Relaxed surfaces of RbTaP2O8 (C2/m)

Miller indices refer to the conventional cell with roughly a = 8.6 Å, b = 5.2 Å, c = 8.3 Å, beta = 94.3°. A slab's termination, or an adsorbate's site, needn't be the most stable one. Unless it was free, the lattice is the bulk crystal's, which may come from another functional.

A (001) slab (32 O, 8 P, 4 Rb and 4 Ta atoms), relaxed in r2SCAN:
48
Lattice="5.24 0 0 0 8.6365 0 0 0 32.7083" pbc="T T F"
Rb 0 8.532 8.278
O 2.62 7.462 8.986
O 0 2.504 9.079
P 0 3.117 10.418
P 2.62 7.642 10.459
O 1.234 4.017 10.71
O 4.006 4.017 10.71
O 1.374 8.44 10.927
O 3.866 8.44 10.927
O 2.62 6.329 11.284
O 0 2.066 11.578
Ta 2.62 4.513 11.995
Ta 0 0.268 12.281
O 2.62 2.714 12.746
O 0 7.085 12.918
O 1.247 4.998 13.342
O 3.993 4.998 13.342
O 1.384 0.739 13.589
O 3.856 0.739 13.589
P 0 5.799 13.803
P 2.62 1.649 13.879
O 2.62 2.186 15.25
O 0 6.094 15.252
Rb 2.62 4.86 16.299
Rb 0 0.48 16.41
O 0 3.155 17.458
O 2.62 7.883 17.457
P 0 3.691 18.829
P 2.62 8.178 18.905
O 1.236 4.601 19.119
O 4.004 4.601 19.119
O 1.373 0.342 19.366
O 3.867 0.342 19.366
O 2.62 6.892 19.79
O 0 2.626 19.963
Ta 2.62 5.072 20.427
Ta 0 0.827 20.713
O 2.62 3.274 21.131
O 0 7.647 21.424
O 1.246 5.537 21.781
O 3.994 5.537 21.781
O 1.386 1.323 21.999
O 3.854 1.323 21.999
P 0 6.335 22.249
P 2.62 2.224 22.29
O 2.62 2.836 23.63
O 0 6.515 23.722
Rb 2.62 5.445 24.431

A (11-2) slab (32 O, 8 P, 4 Rb and 4 Ta atoms), relaxed in r2SCAN:
48
Lattice="5.0509 0 0 -0.8221 12.0925 0 0 0 27.8712" pbc="T T F"
O 1.971 6.401 8.206
O 1.31 11.704 8.244
O 3.569 4.456 8.702
O 3.235 1.81 8.887
P 2.261 5.232 9.038
O 1.125 4.153 9.109
Rb 1.873 9.163 9.234
P 2.206 0.632 9.305
O 0.833 1.5 9.339
Ta 4.66 2.944 9.372
O 2.467 5.641 10.551
O 2.503 0.237 10.715
O 4.28 9.217 11.099
O 4.32 3.056 11.207
O 0.961 7.572 11.911
P -0.376 8.318 12.203
Rb 0.013 0.068 12.295
O 0.532 4.861 12.294
Ta 2.096 6.03 12.39
O 3.631 7.197 12.509
P 4.556 3.758 12.627
O 3.22 4.463 12.943
O -0.072 2.778 13.634
O -0.168 9.047 13.558
O 2.405 0.444 14.237
O 1.679 6.267 14.313
O 3.342 10.851 14.928
P 2.006 11.555 15.245
O 2.93 8.116 15.362
Ta -0.585 9.284 15.481
Rb 2.32 3.153 15.576
O 0.979 10.453 15.578
P 1.887 6.996 15.668
O 0.55 7.742 15.96
O 3.064 0.165 16.664
O 2.281 6.097 16.772
O -0.17 2.984 17.156
O 4.094 9.673 17.32
Ta 2.724 0.277 18.499
O 1.5 1.721 18.532
P 0.127 2.589 18.567
Rb -0.362 6.151 18.637
P 4.301 10.082 18.834
O 0.385 11.161 18.763
O 4.149 1.411 18.984
O 2.993 10.857 19.169
O 0.201 3.61 19.627
O -0.46 8.913 19.665

A (201) slab (48 O, 12 P, 6 Rb and 6 Ta atoms), relaxed in r2SCAN with the first 30 atoms held:
72
Lattice="10.0407 0 0 -2.7346 10.1169 0 0 0 27.2138" pbc="T T F"
Rb 3.126 0.845 11.735
O 7.076 1.913 11.694
Rb 1.759 5.904 11.735
O 5.709 6.971 11.694
O 7.85 4.836 11.775
O 6.482 9.894 11.775
O 5.789 0.136 13.344
O 5.07 2.799 13.344
P 8.146 4.916 13.304
O 4.422 5.195 13.344
O 3.702 7.857 13.344
P 6.779 9.974 13.304
O 0.86 0.233 13.635
Ta 6.766 1.829 13.607
O 2.632 3.425 13.579
O -0.507 5.291 13.635
Ta 5.399 6.887 13.607
O 1.264 8.484 13.579
O 8.463 0.859 13.87
O 7.743 3.522 13.87
P 4.019 3.8 13.91
O 7.096 5.917 13.87
O 6.376 8.58 13.87
P 2.652 8.859 13.91
O 4.316 3.881 15.438
O 2.948 8.939 15.438
O 6.456 1.745 15.52
Rb 0.366 2.813 15.479
O 5.089 6.804 15.52
Rb -1.002 7.871 15.479
O -0.281 8.088 7.937
O -0.013 1.441 8.512
Rb 4.212 3.923 8.505
O 1.851 3.06 9.348
O -0.506 3.848 9.444
P -0.505 8.107 9.383
P 0.463 2.579 9.485
O 6.348 5.899 9.521
O 7.643 0.838 9.576
O 6.978 3.287 9.599
O 5.774 8.377 9.613
O -1.737 9.143 9.718
O -1.152 6.598 9.769
Ta 9.458 0.051 9.911
Ta 8.012 4.965 9.929
O 3.979 6.547 9.897
O 5.217 1.578 9.978
P 6.651 1.857 10.179
P 5.363 6.992 10.153
O 0.506 8.323 10.444
O 0.153 1.795 10.801
O 1.972 6.922 16.413
O 1.619 0.393 16.77
P 5.514 6.86 17.035
P 6.802 1.724 17.061
O 6.948 7.139 17.235
O 8.186 2.169 17.317
Ta 4.153 3.751 17.284
Ta 2.708 8.665 17.303
O 3.277 2.118 17.445
O 1.127 9.691 17.496
O 6.392 0.34 17.601
O 5.188 5.429 17.615
O 4.522 7.879 17.638
O 5.817 2.817 17.693
P 1.662 6.138 17.728
P 2.63 0.609 17.831
O 2.631 4.868 17.77
O 0.274 5.656 17.865
Rb 7.954 4.793 18.709
O 2.138 7.276 18.701
O 2.406 0.628 19.277

A (011) slab (40 O, 10 P, 5 Rb and 5 Ta atoms), relaxed in r2SCAN with the first 26 atoms held:
60
Lattice="8.6365 0 0 -0.5109 9.9039 0 0 0 28.3081" pbc="T T F"
Ta 8.381 3.566 11.931
Rb 3.807 8.518 11.931
O 4.525 1.779 12.279
O 1.563 4.138 12.288
O 0.206 1.706 12.397
O 0.99 9.441 12.507
P 2.735 5.01 12.831
P 1.072 0.735 13.253
O 2.306 6.208 13.578
O 3.601 4.039 13.688
O 2.244 1.607 13.797
O 7.919 3.966 13.806
Ta 4.063 2.18 14.154
Rb 8.126 7.132 14.154
O 0.206 0.393 14.502
O 5.881 2.752 14.511
O 4.525 0.32 14.62
O 5.309 8.055 14.73
P 7.054 3.624 15.055
P 4.879 9.253 15.477
O 6.624 4.822 15.801
O 7.919 2.653 15.912
O 6.563 0.221 16.02
O 3.601 2.58 16.029
Ta 8.381 0.793 16.377
Rb 3.807 5.745 16.377
O 1.542 1.739 8.453
O 2.56 4.144 8.762
O 7.54 6.704 9.275
P 1.704 2.849 9.393
Rb 8.06 9.42 9.744
O 5.527 5.224 9.76
O 5.086 2.514 9.907
O 0.381 3.332 10.03
Ta 4.018 4.109 10
P 6.719 6.197 10.392
O 2.709 2.658 10.574
O 6.117 0.407 10.835
P 5.629 1.75 11.171
O 7.583 5.187 11.297
O 6.06 7.139 11.337
O 3.589 5.228 11.523
O 6.647 2.766 11.692
O 1.478 1.593 16.616
O 4.026 9.035 16.786
O 1.555 7.124 16.971
O 0.032 9.076 17.011
P 2.497 2.609 17.137
O 2.008 3.952 17.473
O 5.417 1.701 17.735
P 0.896 8.066 17.916
Ta 4.108 0.25 18.308
O 7.744 1.027 18.278
O 3.039 1.845 18.401
O 2.088 9.039 18.548
Rb 8.191 4.843 18.564
P 6.422 1.51 18.915
O 0.074 7.559 19.033
O 5.566 0.215 19.546
O 6.584 2.621 19.855

A (211) slab (56 O, 14 P, 7 Rb and 7 Ta atoms), relaxed in r2SCAN with the first 32 atoms held:
84
Lattice="9.9171 0 0 4.8246 12.5891 0 0 0 26.2147" pbc="T T F"
P 5.499 6.014 11.338
Ta 9.557 1.242 11.584
O 8.873 4.861 11.551
O 4.281 5.227 11.607
Rb 11.969 7.536 11.584
O 9.74 9.845 11.561
O 5.148 10.211 11.617
P 8.521 9.058 11.831
O 8.818 7.552 12.092
O 1.521 1.171 12.172
O 6.514 5.985 12.52
O 13.957 12.194 12.6
P 4.338 10.688 12.861
O 3.753 1.93 13.084
O 9.079 2.296 13.14
Ta 8.395 5.915 13.107
O 7.711 9.535 13.074
O 13.036 9.901 13.13
Rb 10.807 12.21 13.107
P 2.535 1.143 13.354
O 7.657 12.225 13.615
O 10.276 5.845 13.695
O 5.352 10.659 14.043
O 7.971 4.279 14.123
P 8.268 2.772 14.384
O 1.724 1.619 14.597
Rb 4.821 4.294 14.631
O 2.591 6.603 14.608
Ta 7.233 10.589 14.631
O 7.05 1.985 14.653
O 7.917 6.969 14.664
P 11.29 5.816 14.877
O 6.493 4.353 7.38
O 12.052 10.532 7.405
O 14.207 11.929 7.818
O 1.652 0.696 8.05
Rb 9.212 10.396 8.305
O 5.737 8.375 8.39
P 12.987 11.071 8.39
O 8.133 2.105 8.63
P 5.612 12.31 8.708
Ta 7.02 3.91 8.933
O 8.844 4.605 9.109
O 6.293 10.984 9.076
O 12.016 12.319 9.106
O 5.915 2.076 9.432
O 13.576 10.154 9.445
P 7.225 1.245 9.494
Ta 5.671 9.217 9.901
O 0.097 0.236 10.015
O 6.243 5.225 10.146
Rb 3.123 3.031 10.258
O 11.05 5.158 10.251
P 9.773 4.43 10.351
O 9.968 2.899 10.587
O 7.556 9.077 10.598
O 5.258 7.481 10.947
O 7.646 1.256 10.988
O 9.144 10.575 15.227
O 11.531 4.349 15.267
O 9.233 2.753 15.616
O 6.821 8.931 15.627
P 7.016 7.4 15.864
O 5.74 6.673 15.964
Rb 3.75 8.8 15.957
O 10.547 6.606 16.069
O 6.776 11.594 16.2
Ta 1.202 2.613 16.314
P 9.565 10.585 16.721
O 3.213 1.677 16.769
O 10.874 9.754 16.783
O 0.579 0.847 17.138
O 7.945 7.225 17.106
O 9.598 12.1 17.109
Ta 9.769 7.92 17.282
P 6.085 12.11 17.507
O 8.656 9.725 17.585
P 3.803 0.759 17.825
O 11.053 3.456 17.825
Rb 7.577 1.434 17.91
O 5.22 11.134 18.165
O 7.407 12.491 18.396
O 4.738 1.298 18.81
O 10.297 7.477 18.835

A (51-2) slab (56 O, 14 P, 7 Rb and 7 Ta atoms), relaxed in r2SCAN with the first 36 atoms held:
84
Lattice="9.5911 0 0 4.2984 12.7375 0 0 0 28.8149" pbc="T T F"
P 8.629 12.709 12.25
O 3.755 9.841 12.424
O 3.219 3.916 12.541
O 8.324 3.908 12.62
O 5.892 3.149 12.72
Rb 0.998 1.645 12.851
Ta 3.148 8.014 12.851
O 5.696 0.142 12.982
O 7.562 12.121 13.082
O 12.668 12.112 13.161
O 2.541 6.187 13.278
P 7.258 3.319 13.452
P 2.899 4.766 13.806
O 7.616 1.898 13.98
O 11.378 8.711 14.097
O 6.893 8.702 14.176
O 4.461 7.943 14.277
Ta 7.009 0.071 14.407
Rb 9.158 6.44 14.407
O 4.265 4.936 14.538
O 1.832 4.178 14.638
O 6.938 4.169 14.718
O 10.701 10.981 14.834
P 5.826 8.113 15.009
P 11.059 9.561 15.363
O 6.184 6.693 15.537
O 1.163 0.759 15.733
O 5.649 0.768 15.654
O 8.322 0 15.833
Ta 5.578 4.865 15.964
Rb 7.727 11.234 15.964
O 12.424 9.731 16.095
O 9.992 8.972 16.195
O 5.507 8.963 16.274
O 4.971 3.038 16.391
P 0.097 0.17 16.565
O 5.367 1.849 7.46
P 6.257 1.644 8.597
O 7.649 2.113 8.759
O 10.578 12.715 8.917
Rb 8.187 5.025 9.101
O 11.146 9.522 9.146
O 3.825 6.737 9.269
O 9.889 7.25 9.588
Ta 10.467 11.173 9.943
O 5.49 2.235 9.956
O 6.312 6.883 10.09
P 10.479 8.454 10.167
P 4.874 6.531 10.271
O 4.888 4.913 10.667
O 9.481 9.538 10.752
O 8.978 11.954 10.945
O 11.942 11.377 11.02
Ta 4.654 3.185 11.334
O 11.476 8.196 11.345
O 4.826 11.858 11.345
Rb 6.704 9.501 11.404
O 4.427 7.213 11.672
O 3.868 1.412 11.836
P 13.213 11.305 11.968
P 5.103 1.575 16.847
O 4.858 11.468 16.979
O 4.298 5.666 17.143
Rb 2.021 3.379 17.411
O 3.899 1.022 17.47
O 6.841 4.684 17.47
Ta 4.071 9.695 17.481
O 6.374 1.503 17.795
O 9.338 0.925 17.87
O 8.835 3.342 18.063
O 3.837 7.967 18.147
P 3.851 6.349 18.544
P 7.838 4.426 18.648
O 2.414 5.996 18.725
Ta 7.849 1.706 18.872
O 12.827 10.645 18.859
O 8.428 5.63 19.227
O 4.9 6.143 19.546
O 7.17 3.357 19.669
Rb 10.129 7.855 19.713
O 7.738 0.165 19.898
O 10.667 10.767 20.056
P 12.06 11.235 20.217
O 12.95 11.031 21.355

A (51-2) slab (88 O, 22 P, 11 Rb and 11 Ta atoms), relaxed in r2SCAN with the first 36 atoms held:
132
Lattice="9.5911 0 0 4.2984 12.7375 0 0 0 35.0413" pbc="T T F"
P 11.059 9.561 15.363
O 6.184 6.693 15.537
O 1.163 0.759 15.733
O 5.649 0.768 15.654
O 8.322 0 15.833
Ta 5.578 4.865 15.964
Rb 7.727 11.234 15.964
O 12.424 9.731 16.095
O 9.992 8.972 16.195
O 5.507 8.963 16.274
O 4.971 3.038 16.391
P 0.097 0.17 16.565
P 5.329 1.617 16.919
O 4.753 11.487 17.094
O 4.217 5.562 17.21
O 9.323 5.553 17.29
O 6.891 4.795 17.39
Rb 1.997 3.291 17.521
Ta 4.146 9.66 17.521
O 6.694 1.787 17.652
O 4.262 1.029 17.752
O 9.368 1.02 17.831
O 3.539 7.832 17.948
P 8.256 4.965 18.122
P 3.897 6.412 18.476
O 8.614 3.544 18.65
O 7.891 10.348 18.846
O 12.377 10.356 18.767
O 5.459 9.589 18.946
Ta 8.007 1.717 19.077
Rb 10.157 8.085 19.077
O 5.263 6.582 19.208
O 2.831 5.823 19.308
O 7.936 5.814 19.387
O 11.699 12.627 19.504
P 6.825 9.759 19.679
O 5.167 1.816 7.471
P 6.118 1.722 8.572
O 7.448 2.359 8.676
O 6.328 0.086 8.929
Rb 8.173 5.209 8.884
O 3.806 6.662 9.219
O 11.082 9.7 9.215
O 9.694 7.51 9.604
O 5.341 2.195 9.978
O 6.281 6.976 10.026
Ta 10.486 11.36 10.058
P 4.879 6.509 10.202
P 10.402 8.63 10.221
O 5.001 4.915 10.612
O 9.533 9.734 10.941
O 8.94 12.19 10.928
O 11.985 11.564 11.111
O 11.461 8.197 11.293
Ta 4.774 3.24 11.4
Rb 6.739 9.547 11.445
O 4.885 11.931 11.459
O 4.385 7.135 11.632
P 13.264 11.353 12.047
O 3.884 1.543 12.099
P 4.337 0.078 12.326
O 3.766 9.845 12.332
O 3.241 4.015 12.443
O 6.204 3.249 12.583
Ta 3.137 7.98 12.756
O 8.637 3.941 12.861
O 5.778 0.186 12.957
Rb 1.118 1.677 13.066
O 7.691 12.04 13.149
O 12.776 12.059 13.331
O 2.467 6.217 13.361
P 7.476 3.343 13.532
P 2.921 4.779 13.762
O 7.684 1.892 14.012
O 11.375 8.756 14.073
O 4.465 7.981 14.236
O 6.918 8.688 14.196
Ta 7.015 0.052 14.432
O 4.306 4.941 14.489
O 1.917 4.103 14.612
Rb 9.25 6.47 14.591
O 6.967 4.155 14.748
O 10.681 11.002 14.873
P 5.811 8.117 14.993
P 12.073 11.203 20.048
O 7.203 8.318 20.168
O 6.618 2.427 20.294
O 2.076 2.479 20.429
Rb 4.335 0.112 20.45
O 9.279 1.641 20.552
Ta 6.57 6.53 20.61
O 10.966 10.631 20.845
O 3.827 11.339 20.806
O 5.901 4.69 21.029
O 6.508 10.563 20.968
P 1.073 1.803 21.279
P 6.109 3.239 21.509
O 1.527 0.365 21.68
O 5.107 7.26 21.71
O 10.192 7.28 21.892
Rb 2.876 4.905 21.976
O 7.807 6.396 22.085
O 4.948 2.641 22.18
Ta 5.155 11.34 22.285
O 7.381 3.333 22.458
O 10.344 2.567 22.598
P 9.248 6.504 22.715
O 4.526 9.474 22.709
O 9.701 5.039 22.942
P 4.619 7.967 22.995
O 13.498 12.185 23.41
Ta 8.811 3.342 23.641
O 3.407 7.388 23.582
Rb 11.144 9.773 23.596
O 6.422 11.123 23.748
O 5.898 7.756 23.93
O 8.943 7.13 24.113
O 8.35 9.586 24.101
O 8.584 1.667 24.429
P 8.706 0.073 24.839
P 7.482 10.69 24.821
Ta 7.397 7.959 24.983
O 11.602 12.344 25.016
O 8.244 4.387 25.063
O 8.189 11.809 25.437
O 6.801 9.62 25.826
O 4.487 12.657 25.822
O 7.257 6.495 26.112
Rb 5.412 1.373 26.157
O 6.137 4.223 26.365
P 7.467 4.86 26.469
O 8.418 4.766 27.57

A (100) slab (24 O, 6 P, 3 Rb and 3 Ta atoms), relaxed in r2SCAN:
36
Lattice="5.24 0 0 0 8.4197 0 0 0 29.4293" pbc="T T F"
O 0 5.357 7.711
P 0 5.776 9.105
O 0 7.166 9.63
O 1.254 5.035 9.886
O 3.986 5.035 9.886
Ta 2.62 4.005 10.614
Rb 2.62 8.124 10.566
O 1.275 2.516 10.814
O 3.965 2.516 10.814
P 0 2.187 11.653
O 0 0.807 12.17
O 2.62 4.606 12.378
O 0 3.268 12.817
O 2.62 6.971 13.309
P 2.62 5.542 13.649
O 1.38 5.076 14.448
O 3.86 5.076 14.448
Ta 0 3.686 14.715
Rb 0 7.896 14.715
O 1.38 2.296 14.981
O 3.86 2.296 14.981
P 2.62 1.829 15.78
O 2.62 0.4 16.12
O 0 4.104 16.612
O 2.62 2.766 17.051
O 0 6.565 17.259
P 0 5.185 17.777
O 1.275 4.855 18.615
O 3.965 4.855 18.615
Ta 2.62 3.366 18.815
Rb 2.62 7.668 18.863
O 1.254 2.336 19.544
O 3.986 2.336 19.544
O 0 0.205 19.799
P 0 1.595 20.324
O 0 2.014 21.718

A (311) slab (40 O, 10 P, 5 Rb and 5 Ta atoms), relaxed in r2SCAN with the first 23 atoms held:
60
Lattice="8.9681 0 0 4.3465 8.9138 0 0 0 29.0453" pbc="T T F"
O 10.048 7.33 12.708
P 3.029 4.146 12.804
O 10.493 4.549 12.832
O 5.562 6.664 12.795
O 3.236 2.69 12.919
Rb 9.185 1.682 13.333
O 6.166 0.674 13.747
O 12.223 7.729 13.834
O 8.187 5.613 13.871
P 10.719 8.131 13.863
O 3.7 4.947 13.959
Ta 4.687 6.559 14.523
O 5.673 8.171 15.087
P 7.622 4.987 15.182
O 6.118 5.39 15.211
O 10.155 7.505 15.174
O 7.829 3.531 15.298
Rb 4.81 2.523 15.712
O 1.79 1.515 16.126
P 1.997 0.059 16.242
O 7.848 8.57 16.213
O 8.293 5.788 16.338
O 3.811 6.454 16.25
O 10.596 7.758 8.675
O 3.032 5.543 8.802
O 8.14 3.542 8.922
Rb 8.633 0.72 9.127
P 11.069 6.693 9.567
O 5.828 4.235 9.744
P 7.285 3.549 10.126
Ta 4.477 5.519 10.063
O 5.801 6.868 10.292
O 10.009 5.93 10.384
O 12.227 7.13 10.531
O 6.982 2.245 10.79
O 7.85 4.531 11.258
Rb 4.655 0.939 11.372
O 3.687 4.634 11.472
O 1.571 0.049 11.641
O 7.748 7.237 11.708
P 6.244 7.525 11.669
Ta 9.033 5.77 12.161
Ta 9.3 7.405 16.99
O 3.235 4.093 17.076
P 3.08 5.525 17.333
O 10.583 5.961 17.387
O 5.693 8.432 17.544
O 10.476 8.645 17.742
Rb 9.362 3.334 18.133
O 7.173 1.881 18.339
O 6.227 5.913 18.374
O 8.326 7.238 18.642
O 3.668 5.996 18.699
Ta 4.935 7.416 18.933
P 6.782 0.608 18.985
O 12.545 8.667 19.243
P 7.317 6.307 19.419
O 5.939 0.449 20.165
O 7.975 5.262 20.188
O 6.341 7.365 20.228

A (513) slab (64 O, 16 P, 8 Rb and 8 Ta atoms), relaxed in r2SCAN with the first 39 atoms held:
96
Lattice="10.0407 0 0 -1.3414 13.728 0 0 0 28.2937" pbc="T T F"
O 2.602 9.164 12.066
Ta 0.905 10.169 12.077
O -0.791 11.174 12.089
O 1.963 4.7 12.515
O 6.811 11.713 12.486
P 2.285 13.222 12.628
O 8.602 13.479 12.742
Rb 5.913 5.739 12.767
O 1.882 11.726 12.792
P 8.199 11.984 12.907
O -0.178 6.777 13.019
O 3.673 13.493 13.049
O 2.576 0.303 13.446
Ta 0.879 1.308 13.457
O 9.223 2.313 13.469
O 6.785 2.852 13.865
O 0.596 9.567 13.895
P 2.259 4.361 14.007
O 8.576 4.618 14.122
Rb 4.545 10.605 14.147
O 1.857 2.865 14.172
P 8.173 3.122 14.286
O 3.647 4.631 14.428
O 8.495 11.644 14.399
O 1.209 5.17 14.825
Ta -0.488 6.175 14.837
O 7.856 7.18 14.848
O 5.418 7.718 15.245
O 0.57 0.706 15.274
P 0.892 9.227 15.387
Rb 4.52 1.744 15.526
O 7.208 9.485 15.502
O 0.489 7.732 15.551
P 6.806 7.989 15.666
O 8.469 2.782 15.779
O 2.28 9.498 15.808
O -0.158 10.036 16.205
Ta 8.186 11.041 16.216
O 6.489 12.047 16.228
O 5.167 3.7 8.2
O -0.637 11.063 8.392
O 1.343 12.824 8.557
O 0.955 1.787 9.029
Rb 7.631 4.595 9.212
O 3.668 1.99 9.346
P 0.25 11.815 9.275
P 4.519 3.357 9.48
Ta 2.384 0.612 9.69
O 3.318 4.434 9.774
O 3.93 8.958 9.886
O -0.395 12.979 10.114
O 0.72 3.986 10.2
P 0.319 2.505 10.264
Rb 6.866 9.673 10.341
O 1.09 10.926 10.255
O 8.905 2.331 10.387
O 0.48 6.486 10.594
O 5.342 3.307 10.727
Ta 2.067 5.386 10.791
O 3.123 6.892 11.128
O 8.098 6.831 11.172
O 2.065 13.663 11.15
P 3.761 8.424 11.252
O 1.217 1.804 11.413
O -0.226 8.679 11.402
P -0.553 7.185 11.547
Rb 6.991 0.915 11.699
O 4.959 8.306 12.133
O 4.134 12.874 16.029
P 0.829 0.354 16.807
O 9.242 5.697 16.806
O -0.842 12.566 16.91
P 5.278 12.795 16.99
Rb 3.84 6.207 17.119
O 7.042 7.509 17.135
O 2.223 0.649 17.178
O 7.155 0.619 17.176
O 6.62 3.618 17.154
O 9.75 1.071 17.588
Ta 8.111 2.205 17.577
O 1.548 4.913 17.623
P 0.124 4.909 17.94
O 7.996 10.268 18.027
O 9.48 3.567 18.123
O -0.505 8.268 18.092
Rb 2.16 11.735 18.105
O 5.049 12.214 18.328
P 6.293 3.955 18.65
Ta 8.194 6.859 18.554
O 7.041 5.35 18.927
O 4.883 4.065 19.017
P 8.889 9.403 18.977
O 7.182 2.78 19.247
O -0.319 5.802 19.151
O 7.857 8.349 19.712
O -0.248 10.163 19.832

A (513) slab (96 O, 24 P, 12 Rb and 12 Ta atoms), relaxed in r2SCAN with the first 39 atoms held:
144
Lattice="10.0407 0 0 -1.3414 13.728 0 0 0 33.8122" pbc="T T F"
O 1.209 5.17 14.825
Ta -0.488 6.175 14.837
O 7.856 7.18 14.848
O 5.418 7.718 15.245
O 0.57 0.706 15.274
P 0.892 9.227 15.387
Rb 4.52 1.744 15.526
O 7.208 9.485 15.502
O 0.489 7.732 15.551
P 6.806 7.989 15.666
O 8.469 2.782 15.779
O 2.28 9.498 15.808
O -0.158 10.036 16.205
Ta 8.186 11.041 16.216
O 6.489 12.047 16.228
O 4.051 12.585 16.625
O 9.243 5.573 16.654
P 0.866 0.366 16.767
O 7.183 0.623 16.881
Rb 3.152 6.611 16.906
O -0.878 12.598 16.931
P 5.439 12.856 17.045
O 2.254 0.637 17.188
O 7.102 7.649 17.158
O 9.856 1.175 17.584
Ta 8.16 2.18 17.596
O 6.463 3.185 17.607
O 4.025 3.724 18.004
O 7.876 10.439 18.034
P -0.502 5.233 18.146
O 9.137 3.737 18.311
O 5.815 5.49 18.261
Rb 1.785 11.478 18.286
P 5.413 3.994 18.425
O 5.735 12.516 18.538
O 0.886 5.503 18.567
O 8.489 6.042 18.964
Ta 6.792 7.047 18.976
O 5.095 8.052 18.987
O 5.144 3.802 8.288
O -0.799 11.333 8.404
O 1.294 12.945 8.65
O 1.044 1.95 9.129
Rb 7.601 4.572 9.307
P 0.152 11.964 9.314
O 3.73 2.038 9.442
P 4.411 3.499 9.53
O 3.064 4.435 9.61
Ta 2.42 0.708 9.839
O 4.112 8.928 9.814
O 0.945 10.955 10.208
Rb 6.859 9.681 10.331
O -0.387 13.097 10.259
O 8.895 2.207 10.428
P 0.295 2.502 10.384
O 0.542 6.566 10.549
O 0.587 4 10.559
O 5.11 3.615 10.849
Ta 2.049 5.39 10.862
O 3.202 6.868 10.994
O 8.111 6.718 11.125
P 3.738 8.405 11.141
O 3.538 0.033 11.272
O -0.381 8.684 11.418
O 1.227 1.739 11.473
P -0.568 7.154 11.512
Rb 6.812 0.929 11.722
O 2.386 9.101 11.68
Ta 0.839 10.148 12.005
O -0.873 11.175 12.13
O 4.743 8.406 12.241
O 6.725 11.702 12.5
O 2.295 4.799 12.61
O 1.865 11.707 12.693
P 2.265 13.195 12.736
O 8.462 13.499 12.785
O -0.135 6.718 12.947
P 8.118 11.972 12.92
Rb 5.713 5.731 13.028
O 3.586 13.418 13.351
O 2.459 0.23 13.458
Ta 0.791 1.243 13.484
O 9.23 2.342 13.461
O 6.79 2.861 13.864
O 0.637 9.563 13.872
O 1.823 2.86 14.05
P 2.304 4.322 14.132
O 8.57 4.629 14.115
P 8.171 3.139 14.307
Rb 4.493 10.525 14.326
O 8.446 11.669 14.404
O 3.644 4.5 14.709
O 2.683 8.738 19.245
O 7.909 1.581 19.369
P 8.188 10.091 19.531
O 7.786 8.604 19.678
Rb 1.804 2.741 19.762
P 4.038 8.836 19.826
O 5.639 3.652 19.926
O 4.528 10.318 19.934
O -0.456 10.359 19.926
O 7.146 10.917 20.331
Ta 5.516 11.98 20.391
O 3.869 13.019 20.405
O 1.384 13.391 20.617
O 6.494 6.47 20.786
P 8.194 1.3 20.897
O 6.563 13.494 20.989
Rb 0.484 7.491 21.092
P 4.048 0.006 21.177
O 4.346 1.517 21.169
O 4.221 8.166 21.208
O 9.56 1.667 21.309
O 7.079 2.06 21.611
O 1.498 4.908 21.647
Ta 5.394 3.124 21.832
O 3.845 4.167 22.129
P 6.811 6.118 22.294
O 6.569 4.578 22.394
O 5.174 11.572 22.391
Rb -0.114 11.8 22.56
O 2.879 13.198 22.645
P 2.507 4.861 22.748
O 8.19 6.472 22.669
O 2.63 9.386 22.685
O 3.005 6.382 22.997
O 5.665 6.759 23.118
Ta 4.079 7.945 23.113
O 7.537 10.837 23.215
O 5.505 9.323 23.418
O 6.802 0.262 23.548
P 6.105 10.721 23.462
O 5.352 2.322 23.619
Rb 9.373 3.746 23.719
O 2.156 4.218 24.027
Ta 4.095 12.596 24.049
P 2.268 9.701 24.183
P 6.245 1.384 24.499
O 0.845 9.688 24.519
O 2.895 11.142 24.469
O 5.554 11.469 24.724
O 3.243 8.614 24.797
O 5.193 0.363 25.232
O 7.209 2.092 25.334
